Relaxed structures from a DFT study of Ag on Rh's site at the 1/2⟨110⟩ edge dislocation in Rh (Fm-3m)

They can include metastable forms and reference structures, such as a clean host or a free molecule. Learned potentials proposed many of the starting structures, and made any amorphous part.

The defect in the dipole's cell (AgRh743), relaxed in PBEsol with the first 504 atoms held:
744
Lattice="41.6992 0 0 0.0692 26.1953 2.3156 0 0 9.2623" pbc="T T T"
Rh 36.153 1.019 0.745
Rh 14 1.176 0.719
Rh 38.925 1.153 0.724
Rh 0.006 1.285 0.7
Rh 11.214 1.309 0.691
Rh 2.791 1.379 0.671
Rh 5.601 1.407 0.656
Rh 8.422 1.389 0.664
Rh 22.491 7.32 0.716
Rh 25.157 7.276 0.715
Rh 27.825 7.275 0.715
Rh 30.493 7.317 0.715
Rh 19.832 7.403 0.717
Rh 33.156 7.396 0.716
Rh 17.188 7.516 0.725
Rh 35.806 7.503 0.72
Rh 38.43 7.634 0.739
Rh 27.861 0.737 0.801
Rh 30.628 0.792 0.788
Rh 33.389 0.894 0.767
Rh 14.578 7.658 0.751
Rh 12.017 7.824 0.811
Rh 41.007 7.792 0.788
Rh 1.848 7.905 0.868
Rh 4.384 7.889 0.949
Rh 9.481 7.899 0.9
Rh 6.939 7.875 0.963
Rh 7.033 3.547 1.344
Rh 12.718 3.399 1.441
Rh 1.308 3.503 1.411
Rh 9.903 3.521 1.391
Rh 4.162 3.551 1.354
Rh 23.738 2.932 1.529
Rh 26.478 2.904 1.532
Rh 29.216 2.93 1.529
Rh 20.998 3.008 1.517
Rh 31.953 3.004 1.519
Rh 18.252 3.119 1.499
Rh 34.696 3.109 1.502
Rh 37.447 3.234 1.481
Rh 15.493 3.253 1.474
Rh 40.213 3.371 1.452
Rh 29.138 9.481 1.477
Rh 31.776 9.541 1.483
Rh 34.407 9.638 1.492
Rh 37.022 9.764 1.509
Rh 13.395 9.936 1.548
Rh 39.62 9.91 1.537
Rh 34.248 16.243 1.51
Rh 36.844 16.389 1.54
Rh 0.509 10.043 1.577
Rh 3.093 10.103 1.615
Rh 5.663 10.103 1.632
Rh 8.229 10.099 1.623
Rh 10.809 10.058 1.59
Rh 39.457 16.518 1.558
Rh 0.388 16.619 1.567
Rh 3.026 16.684 1.574
Rh 5.665 16.708 1.577
Rh 8.304 16.691 1.575
Rh 5.607 5.671 1.94
Rh 2.731 5.662 2.002
Rh 8.459 5.662 1.965
Rh 11.401 5.601 2.108
Rh 16.992 5.339 2.244
Rh 35.967 5.327 2.25
Rh 14.24 5.472 2.208
Rh 38.702 5.452 2.223
Rh 41.498 5.583 2.156
Rh 30.432 11.698 2.241
Rh 7.062 25.436 2.25
Rh 22.426 5.138 2.272
Rh 25.132 5.09 2.277
Rh 27.836 5.09 2.277
Rh 30.541 5.136 2.273
Rh 19.714 5.225 2.262
Rh 33.25 5.219 2.264
Rh 33.052 11.78 2.257
Rh 35.662 11.901 2.276
Rh 38.263 12.043 2.299
Rh 12.157 12.201 2.336
Rh 40.862 12.181 2.328
Rh 32.866 18.359 2.256
Rh 35.438 18.519 2.309
Rh 38.056 18.652 2.33
Rh 1.667 18.846 2.336
Rh 40.704 18.763 2.335
Rh 4.334 18.893 2.336
Rh 7.002 18.897 2.336
Rh 9.669 18.858 2.336
Rh 34.92 25 2.33
Rh 37.693 25.135 2.309
Rh 12.598 25.284 2.283
Rh 40.458 25.262 2.287
Rh 1.52 25.368 2.266
Rh 4.286 25.429 2.251
Rh 9.834 25.385 2.261
Rh 1.765 12.274 2.36
Rh 4.365 12.309 2.383
Rh 6.959 12.308 2.386
Rh 9.555 12.281 2.368
Rh 32.139 24.871 2.355
Rh 15.391 1.105 3.046
Rh 37.538 1.086 3.05
Rh 12.607 1.247 3.021
Rh 40.314 1.221 3.028
Rh 1.398 1.339 3
Rh 4.191 1.401 2.976
Rh 7.014 1.404 2.972
Rh 9.82 1.358 2.991
Rh 23.824 7.293 3.031
Rh 26.491 7.27 3.03
Rh 29.16 7.291 3.031
Rh 21.16 7.357 3.032
Rh 31.826 7.352 3.031
Rh 34.484 7.447 3.033
Rh 18.507 7.456 3.035
Rh 15.878 7.583 3.05
Rh 37.122 7.566 3.042
Rh 31.704 13.924 3.019
Rh 34.305 14.039 3.05
Rh 29.246 0.758 3.112
Rh 32.009 0.839 3.093
Rh 34.77 0.955 3.071
Rh 13.291 7.742 3.093
Rh 39.725 7.71 3.074
Rh 0.58 7.864 3.14
Rh 36.904 14.182 3.078
Rh 39.507 14.319 3.099
Rh 0.423 14.427 3.116
Rh 10.9 14.44 3.12
Rh 3.044 14.491 3.131
Rh 5.663 14.512 3.139
Rh 8.281 14.496 3.134
Rh 36.52 20.767 3.131
Rh 39.245 20.887 3.111
Rh 0.26 20.987 3.099
Rh 2.967 21.057 3.092
Rh 5.671 21.086 3.089
Rh 8.376 21.067 3.091
Rh 3.115 7.908 3.229
Rh 10.748 7.88 3.169
Rh 33.753 20.635 3.176
Rh 5.66 7.875 3.282
Rh 8.213 7.888 3.255
Rh 2.727 3.541 3.696
Rh 5.598 3.55 3.658
Rh 8.47 3.543 3.677
Rh 11.318 3.47 3.736
Rh 25.108 2.911 3.847
Rh 27.847 2.91 3.847
Rh 22.369 2.965 3.84
Rh 30.584 2.962 3.841
Rh 19.627 3.06 3.824
Rh 33.324 3.054 3.827
Rh 16.875 3.184 3.803
Rh 36.07 3.17 3.808
Rh 14.108 3.325 3.774
Rh 38.828 3.302 3.783
Rh 41.604 3.441 3.75
Rh 27.818 9.467 3.79
Rh 30.457 9.506 3.795
Rh 33.093 9.586 3.803
Rh 35.717 9.698 3.815
Rh 38.323 9.835 3.837
Rh 14.689 9.859 3.846
Rh 32.954 16.171 3.806
Rh 35.545 16.317 3.842
Rh 1.567 23.199 3.843
Rh 9.782 23.215 3.841
Rh 4.304 23.256 3.836
Rh 7.043 23.263 3.835
Rh 12.102 10.006 3.884
Rh 40.914 9.983 3.872
Rh 1.802 10.084 3.913
Rh 4.38 10.106 3.942
Rh 6.945 10.101 3.946
Rh 9.517 10.087 3.924
Rh 38.149 16.457 3.866
Rh 40.77 16.573 3.879
Rh 1.706 16.656 3.886
Rh 4.346 16.701 3.892
Rh 6.985 16.704 3.892
Rh 9.623 16.667 3.887
Rh 32.239 22.713 3.938
Rh 35.018 22.852 3.903
Rh 37.778 22.985 3.877
Rh 40.526 23.104 3.858
Rh 9.921 5.642 4.338
Rh 4.181 5.672 4.271
Rh 7.027 5.668 4.258
Rh 1.252 5.631 4.398
Rh 15.623 5.404 4.545
Rh 12.839 5.542 4.488
Rh 40.089 5.519 4.515
Rh 23.779 5.109 4.591
Rh 26.484 5.084 4.593
Rh 29.188 5.107 4.591
Rh 21.071 5.178 4.583
Rh 31.895 5.173 4.585
Rh 18.355 5.279 4.57
Rh 34.607 5.27 4.573
Rh 37.33 5.388 4.554
Rh 31.743 11.733 4.564
Rh 34.359 11.836 4.581
Rh 36.964 11.971 4.602
Rh 39.562 12.115 4.629
Rh 34.145 18.441 4.602
Rh 36.742 18.589 4.638
Rh 39.378 18.711 4.65
Rh 36.308 25.068 4.635
Rh 39.076 25.2 4.614
Rh 0.14 25.319 4.592
Rh 11.216 25.34 4.587
Rh 2.901 25.405 4.573
Rh 5.673 25.44 4.565
Rh 8.449 25.417 4.569
Rh 0.464 12.235 4.659
Rh 10.856 12.248 4.668
Rh 3.066 12.298 4.689
Rh 5.662 12.311 4.703
Rh 8.256 12.3 4.695
Rh 0.334 18.808 4.651
Rh 3 18.874 4.652
Rh 5.669 18.9 4.652
Rh 8.336 18.883 4.652
Rh 30.748 24.82 4.686
Rh 33.53 24.933 4.658
Rh 0.006 1.285 5.331
Rh 11.214 1.309 5.322
Rh 2.791 1.379 5.302
Rh 5.601 1.407 5.287
Rh 8.422 1.389 5.295
Rh 22.491 7.32 5.347
Rh 25.157 7.276 5.346
Rh 27.825 7.275 5.346
Rh 30.493 7.317 5.347
Rh 19.832 7.403 5.348
Rh 33.156 7.396 5.347
Rh 27.861 0.737 5.432
Rh 30.628 0.792 5.419
Rh 33.389 0.894 5.398
Rh 36.153 1.019 5.376
Rh 14 1.176 5.35
Rh 38.925 1.153 5.355
Rh 17.188 7.516 5.356
Rh 35.806 7.503 5.351
Rh 38.43 7.634 5.37
Rh 14.578 7.658 5.382
Rh 12.017 7.824 5.443
Rh 41.007 7.792 5.419
Rh 33.005 13.975 5.351
Rh 35.604 14.11 5.38
Rh 38.204 14.253 5.405
Rh 40.813 14.378 5.423
Rh 1.733 14.465 5.44
Rh 9.59 14.474 5.443
Rh 37.885 20.829 5.435
Rh 40.603 20.94 5.42
Rh 1.614 21.026 5.41
Rh 9.729 21.04 5.409
Rh 4.32 21.077 5.406
Rh 7.023 21.083 5.405
Rh 1.848 7.905 5.5
Rh 9.481 7.899 5.531
Rh 4.354 14.506 5.452
Rh 6.972 14.509 5.454
Rh 32.336 20.574 5.542
Rh 35.145 20.702 5.464
Rh 4.384 7.889 5.58
Rh 6.939 7.875 5.594
Rh 1.308 3.503 6.042
Rh 7.033 3.547 5.975
Rh 9.903 3.521 6.022
Rh 4.162 3.551 5.985
Rh 20.998 3.008 6.148
Rh 18.252 3.119 6.13
Rh 34.696 3.109 6.133
Rh 37.447 3.234 6.112
Rh 15.493 3.252 6.105
Rh 12.718 3.399 6.072
Rh 40.213 3.371 6.083
Rh 29.138 9.481 6.108
Rh 31.776 9.541 6.114
Rh 34.407 9.638 6.123
Rh 37.022 9.764 6.14
Rh 34.248 16.243 6.141
Rh 5.673 23.266 6.15
Rh 23.738 2.932 6.16
Rh 26.478 2.904 6.163
Rh 29.216 2.93 6.161
Rh 31.953 3.004 6.15
Rh 13.395 9.936 6.179
Rh 39.62 9.91 6.169
Rh 0.509 10.043 6.208
Rh 3.093 10.103 6.246
Rh 10.809 10.058 6.221
Rh 36.844 16.389 6.171
Rh 39.457 16.518 6.189
Rh 0.388 16.619 6.198
Rh 3.026 16.684 6.205
Rh 5.665 16.708 6.208
Rh 8.304 16.691 6.206
Rh 33.633 22.782 6.235
Rh 36.4 22.92 6.205
Rh 39.153 23.047 6.183
Rh 0.198 23.155 6.166
Rh 2.935 23.233 6.154
Rh 8.413 23.245 6.153
Rh 11.152 23.174 6.163
Rh 5.663 10.103 6.263
Rh 8.229 10.099 6.254
Rh 2.731 5.662 6.633
Rh 5.607 5.671 6.571
Rh 8.459 5.662 6.597
Rh 11.401 5.601 6.739
Rh 14.24 5.472 6.839
Rh 41.498 5.583 6.787
Rh 22.426 5.138 6.903
Rh 25.132 5.09 6.908
Rh 27.836 5.09 6.908
Rh 30.541 5.136 6.904
Rh 19.714 5.225 6.893
Rh 33.25 5.219 6.895
Rh 16.992 5.339 6.875
Rh 35.967 5.327 6.881
Rh 38.702 5.452 6.854
Rh 30.432 11.698 6.872
Rh 33.052 11.78 6.888
Rh 35.662 11.901 6.907
Rh 38.263 12.043 6.93
Rh 32.866 18.359 6.887
Rh 35.438 18.519 6.94
Rh 37.693 25.135 6.94
Rh 12.598 25.284 6.914
Rh 40.458 25.262 6.919
Rh 1.52 25.368 6.897
Rh 4.286 25.429 6.883
Rh 7.062 25.436 6.881
Rh 9.834 25.385 6.892
Rh 12.157 12.201 6.967
Rh 40.862 12.181 6.959
Rh 1.765 12.274 6.991
Rh 4.365 12.309 7.014
Rh 6.959 12.308 7.017
Rh 9.555 12.281 6.999
Rh 38.056 18.652 6.961
Rh 1.667 18.846 6.967
Rh 40.704 18.763 6.967
Rh 4.334 18.893 6.967
Rh 7.002 18.897 6.967
Rh 9.669 18.858 6.967
Rh 32.139 24.871 6.986
Rh 34.92 25 6.961
Rh 1.398 1.339 7.631
Rh 4.191 1.401 7.607
Rh 7.014 1.404 7.603
Rh 9.82 1.358 7.622
Rh 31.704 13.924 7.65
Rh 29.246 0.758 7.742
Rh 32.009 0.839 7.724
Rh 34.77 0.955 7.702
Rh 15.391 1.105 7.677
Rh 37.538 1.086 7.681
Rh 12.607 1.247 7.652
Rh 40.314 1.221 7.659
Rh 23.824 7.293 7.662
Rh 26.491 7.27 7.661
Rh 29.16 7.291 7.662
Rh 21.16 7.357 7.663
Rh 31.826 7.352 7.662
Rh 34.484 7.447 7.663
Rh 18.507 7.456 7.666
Rh 15.878 7.583 7.681
Rh 37.122 7.566 7.673
Rh 13.291 7.742 7.723
Rh 39.725 7.71 7.705
Rh 34.305 14.039 7.682
Rh 36.904 14.182 7.709
Rh 39.507 14.319 7.73
Rh 0.423 14.427 7.747
Rh 39.245 20.887 7.742
Rh 0.26 20.987 7.73
Rh 2.967 21.057 7.723
Rh 5.671 21.086 7.721
Rh 8.376 21.067 7.722
Rh 0.58 7.864 7.771
Rh 10.748 7.88 7.8
Rh 10.9 14.44 7.751
Rh 3.044 14.491 7.762
Rh 5.663 14.512 7.77
Rh 8.281 14.496 7.765
Rh 33.753 20.635 7.808
Rh 36.52 20.767 7.763
Rh 3.115 7.909 7.86
Rh 5.66 7.875 7.913
Rh 8.213 7.888 7.885
Rh 2.727 3.541 8.327
Rh 5.598 3.55 8.288
Rh 8.47 3.543 8.308
Rh 16.874 3.183 8.434
Rh 36.07 3.17 8.439
Rh 14.108 3.325 8.405
Rh 38.828 3.302 8.414
Rh 41.604 3.441 8.381
Rh 11.318 3.469 8.366
Rh 27.818 9.467 8.421
Rh 30.457 9.506 8.426
Rh 33.093 9.586 8.434
Rh 35.717 9.698 8.446
Rh 32.954 16.171 8.437
Rh 25.108 2.911 8.478
Rh 27.847 2.91 8.478
Rh 22.369 2.965 8.471
Rh 30.584 2.962 8.472
Rh 19.627 3.06 8.455
Rh 33.324 3.054 8.457
Rh 38.323 9.835 8.468
Rh 14.689 9.859 8.477
Rh 12.102 10.006 8.515
Rh 40.914 9.983 8.503
Rh 1.802 10.084 8.544
Rh 35.545 16.317 8.473
Rh 38.149 16.457 8.497
Rh 40.77 16.573 8.51
Rh 1.706 16.656 8.517
Rh 4.346 16.701 8.523
Rh 6.985 16.704 8.523
Rh 9.623 16.667 8.518
Rh 35.018 22.852 8.534
Rh 37.778 22.985 8.508
Rh 40.526 23.104 8.489
Rh 1.567 23.199 8.474
Rh 9.782 23.215 8.472
Rh 4.304 23.256 8.467
Rh 7.043 23.263 8.466
Rh 4.38 10.106 8.573
Rh 6.945 10.101 8.577
Rh 9.517 10.087 8.555
Rh 32.239 22.713 8.569
Rh 4.181 5.672 8.902
Rh 7.027 5.668 8.889
Rh 1.251 5.631 9.029
Rh 9.921 5.642 8.969
Rh 12.839 5.542 9.119
Rh 40.089 5.519 9.145
Rh 23.779 5.109 9.221
Rh 26.484 5.084 9.224
Rh 29.188 5.107 9.222
Rh 21.071 5.178 9.214
Rh 31.895 5.173 9.216
Rh 18.355 5.279 9.201
Rh 34.607 5.27 9.204
Rh 15.623 5.404 9.176
Rh 37.33 5.388 9.185
Rh 31.743 11.733 9.195
Rh 34.359 11.836 9.212
Rh 36.964 11.971 9.233
Rh 34.145 18.441 9.233
Rh 39.076 25.2 9.245
Rh 0.14 25.319 9.223
Rh 11.216 25.34 9.218
Rh 2.901 25.405 9.204
Rh 5.673 25.44 9.196
Rh 8.449 25.417 9.2
Rh 39.562 12.115 9.259
Rh 0.464 12.235 9.29
Rh 10.856 12.248 9.299
Rh 3.066 12.298 9.32
Rh 5.662 12.311 9.334
Rh 8.256 12.3 9.326
Rh 36.742 18.589 9.269
Rh 39.378 18.711 9.28
Rh 0.334 18.808 9.282
Rh 3 18.874 9.282
Rh 5.669 18.9 9.283
Rh 8.336 18.883 9.282
Rh 30.748 24.82 9.317
Rh 33.53 24.933 9.288
Rh 36.308 25.068 9.266
Rh 33.005 13.975 9.982
Rh 35.604 14.11 10.011
Rh 38.204 14.253 10.035
Rh 1.614 21.026 10.041
Rh 9.729 21.04 10.04
Rh 4.32 21.078 10.036
Rh 7.023 21.083 10.036
Rh 40.813 14.378 10.054
Rh 1.733 14.465 10.071
Rh 4.354 14.506 10.083
Rh 6.972 14.509 10.085
Rh 9.59 14.474 10.074
Rh 35.145 20.702 10.095
Rh 37.885 20.829 10.066
Rh 40.603 20.94 10.051
Rh 32.336 20.574 10.173
Rh 36.4 22.92 10.836
Rh 39.153 23.047 10.813
Rh 0.198 23.155 10.796
Rh 2.935 23.233 10.785
Rh 8.413 23.245 10.784
Rh 11.152 23.174 10.794
Rh 5.673 23.266 10.781
Rh 33.633 22.782 10.866
Rh 16.777 1.036 0.744
Rh 25.087 0.741 0.801
Rh 22.316 0.799 0.786
Rh 19.549 0.902 0.766
Rh 23.933 16.08 1.421
Rh 29.078 16.065 1.43
Rh 21.224 9.546 1.484
Rh 23.86 9.483 1.477
Rh 26.499 9.462 1.474
Rh 18.596 9.647 1.496
Rh 15.986 9.781 1.516
Rh 21.355 16.1 1.482
Rh 31.661 16.115 1.468
Rh 18.778 16.254 1.503
Rh 16.179 16.402 1.539
Rh 13.567 16.534 1.558
Rh 10.94 16.633 1.567
Rh 25.231 18.298 2.084
Rh 27.79 18.283 2.093
Rh 22.576 11.7 2.24
Rh 25.195 11.663 2.228
Rh 27.812 11.662 2.229
Rh 22.695 18.269 2.19
Rh 30.328 18.261 2.168
Rh 19.957 11.783 2.258
Rh 17.35 11.913 2.278
Rh 14.753 12.063 2.305
Rh 20.135 18.362 2.283
Rh 17.583 18.53 2.31
Rh 14.971 18.668 2.331
Rh 12.328 18.78 2.334
Rh 18.147 25.012 2.33
Rh 15.368 25.154 2.306
Rh 23.728 24.794 2.384
Rh 26.543 24.766 2.394
Rh 29.355 24.785 2.382
Rh 20.934 24.88 2.358
Rh 21.312 13.926 3.019
Rh 23.912 13.873 2.988
Rh 26.506 13.859 2.977
Rh 29.102 13.868 2.989
Rh 18.711 14.046 3.05
Rh 26.475 0.732 3.117
Rh 20.933 0.845 3.092
Rh 23.7 0.762 3.11
Rh 18.166 0.965 3.07
Rh 16.115 14.196 3.079
Rh 13.513 14.337 3.101
Rh 16.526 20.783 3.137
Rh 13.798 20.906 3.112
Rh 11.084 21.004 3.098
Rh 19.299 20.649 3.194
Rh 22.203 20.544 3.315
Rh 30.875 20.53 3.302
Rh 25.116 20.508 3.412
Rh 27.957 20.498 3.411
Rh 25.227 16.068 3.731
Rh 27.792 16.064 3.734
Rh 22.541 9.509 3.796
Rh 25.179 9.468 3.79
Rh 19.909 9.592 3.805
Rh 17.289 9.711 3.82
Rh 22.654 16.083 3.764
Rh 30.369 16.079 3.763
Rh 20.066 16.173 3.806
Rh 17.475 16.324 3.84
Rh 14.875 16.472 3.865
Rh 12.255 16.588 3.879
Rh 20.827 22.722 3.943
Rh 18.034 22.866 3.911
Rh 15.274 23.003 3.879
Rh 12.524 23.124 3.856
Rh 23.671 22.638 3.994
Rh 26.542 22.623 4.021
Rh 29.411 22.625 3.991
Rh 23.967 18.278 4.429
Rh 26.516 18.297 4.391
Rh 29.062 18.264 4.439
Rh 23.886 11.676 4.548
Rh 26.503 11.658 4.543
Rh 29.122 11.675 4.549
Rh 21.425 18.303 4.515
Rh 31.596 18.293 4.531
Rh 21.266 11.742 4.561
Rh 18.652 11.843 4.583
Rh 16.051 11.985 4.606
Rh 13.455 12.137 4.636
Rh 18.872 18.444 4.596
Rh 16.282 18.602 4.637
Rh 13.653 18.727 4.649
Rh 16.755 25.084 4.634
Rh 13.982 25.222 4.611
Rh 11 18.823 4.651
Rh 22.328 24.826 4.688
Rh 25.132 24.773 4.707
Rh 27.953 24.768 4.706
Rh 19.539 24.941 4.659
Rh 22.613 13.893 5.318
Rh 25.211 13.864 5.294
Rh 27.804 13.86 5.296
Rh 30.403 13.889 5.318
Rh 25.088 0.742 5.432
Rh 22.316 0.798 5.418
Rh 19.55 0.901 5.397
Rh 16.78 1.033 5.373
Rh 20.01 13.98 5.35
Rh 17.412 14.12 5.378
Rh 14.815 14.27 5.406
Rh 12.207 14.394 5.426
Rh 15.161 20.847 5.439
Rh 12.44 20.958 5.42
Rh 17.909 20.715 5.476
Rh 20.752 20.587 5.565
Rh 23.686 20.522 5.688
Rh 26.537 20.502 5.736
Rh 29.401 20.504 5.691
Rh 26.511 16.068 6.046
Rh 21.224 9.545 6.115
Rh 23.861 9.483 6.107
Rh 26.499 9.462 6.105
Rh 18.596 9.647 6.126
Rh 15.987 9.781 6.147
Rh 21.361 16.126 6.102
Rh 23.944 16.071 6.061
Rh 29.079 16.065 6.061
Rh 31.661 16.115 6.099
Rh 18.772 16.245 6.14
Rh 16.179 16.402 6.171
Rh 13.567 16.534 6.188
Rh 10.94 16.633 6.199
Rh 19.431 22.787 6.24
Rh 16.655 22.934 6.208
Rh 13.898 23.066 6.182
Rh 25.112 22.63 6.33
Rh 27.977 22.62 6.329
Rh 22.246 22.673 6.282
Rh 30.833 22.655 6.277
Rh 22.708 18.288 6.745
Rh 25.239 18.296 6.713
Rh 27.794 18.285 6.721
Rh 30.329 18.261 6.8
Rh 20.153 18.356 6.843
Rh 22.576 11.698 6.87
Rh 25.192 11.667 6.86
Rh 27.812 11.661 6.86
Rh 19.958 11.78 6.887
Rh 17.351 11.917 6.91
Rh 14.753 12.062 6.936
Rh 17.593 18.528 6.935
Rh 15.368 25.153 6.938
Rh 14.973 18.668 6.958
Rh 12.329 18.78 6.966
Rh 23.728 24.795 7.014
Rh 26.544 24.766 7.025
Rh 29.355 24.785 7.014
Rh 20.932 24.881 6.987
Rh 18.148 25.01 6.962
Rh 21.311 13.925 7.647
Rh 23.913 13.871 7.619
Rh 26.508 13.858 7.608
Rh 29.103 13.868 7.62
Rh 26.477 0.734 7.749
Rh 20.933 0.845 7.724
Rh 23.7 0.763 7.742
Rh 18.165 0.966 7.702
Rh 18.708 14.034 7.678
Rh 16.113 14.196 7.71
Rh 13.513 14.337 7.732
Rh 13.8 20.905 7.743
Rh 11.085 21.004 7.729
Rh 19.326 20.63 7.828
Rh 16.53 20.781 7.769
Rh 30.875 20.53 7.935
Rh 22.244 20.594 7.924
Rh 25.108 20.507 8.045
Rh 27.959 20.498 8.041
Rh 22.541 9.509 8.427
Rh 25.179 9.468 8.421
Rh 19.908 9.591 8.436
Rh 20.056 16.136 8.428
Rh 22.657 16.069 8.38
Rh 25.23 16.067 8.364
Rh 27.795 16.062 8.365
Rh 30.369 16.08 8.394
Rh 17.288 9.71 8.45
Rh 17.478 16.326 8.47
Rh 14.874 16.471 8.496
Rh 12.255 16.589 8.51
Rh 18.043 22.86 8.536
Rh 15.276 23.002 8.509
Rh 12.524 23.124 8.487
Rh 29.411 22.625 8.622
Rh 20.83 22.722 8.574
Rh 23.692 22.651 8.633
Rh 26.541 22.623 8.654
Rh 26.519 18.294 9.024
Rh 23.993 18.277 9.05
Rh 29.059 18.264 9.07
Rh 21.266 11.738 9.195
Rh 23.886 11.675 9.18
Rh 26.503 11.658 9.174
Rh 29.122 11.675 9.181
Rh 18.652 11.84 9.215
Rh 16.05 11.986 9.238
Rh 31.598 18.294 9.163
Rh 18.846 18.437 9.239
Ag 21.429 18.355 9.15
Rh 13.982 25.221 9.241
Rh 13.455 12.137 9.267
Rh 16.281 18.602 9.266
Rh 13.658 18.728 9.28
Rh 10.999 18.823 9.282
Rh 22.328 24.83 9.317
Rh 25.136 24.777 9.34
Rh 27.954 24.768 9.337
Rh 19.539 24.944 9.289
Rh 16.756 25.082 9.264
Rh 22.612 13.892 9.948
Rh 25.21 13.863 9.927
Rh 27.803 13.861 9.927
Rh 30.403 13.889 9.949
Rh 20.01 13.976 9.981
Rh 17.413 14.121 10.012
Rh 14.816 14.27 10.038
Rh 12.207 14.394 10.057
Rh 17.916 20.716 10.105
Rh 15.16 20.846 10.07
Rh 12.439 20.957 10.051
Rh 20.712 20.641 10.219
Rh 23.665 20.507 10.328
Rh 29.399 20.504 10.323
Rh 26.537 20.501 10.365
Rh 26.507 16.068 10.678
Rh 16.653 22.935 10.838
Rh 13.898 23.066 10.813
Rh 22.254 22.672 10.915
Rh 30.833 22.655 10.908
Rh 19.424 22.801 10.876
Rh 25.106 22.625 10.964
Rh 27.976 22.62 10.96
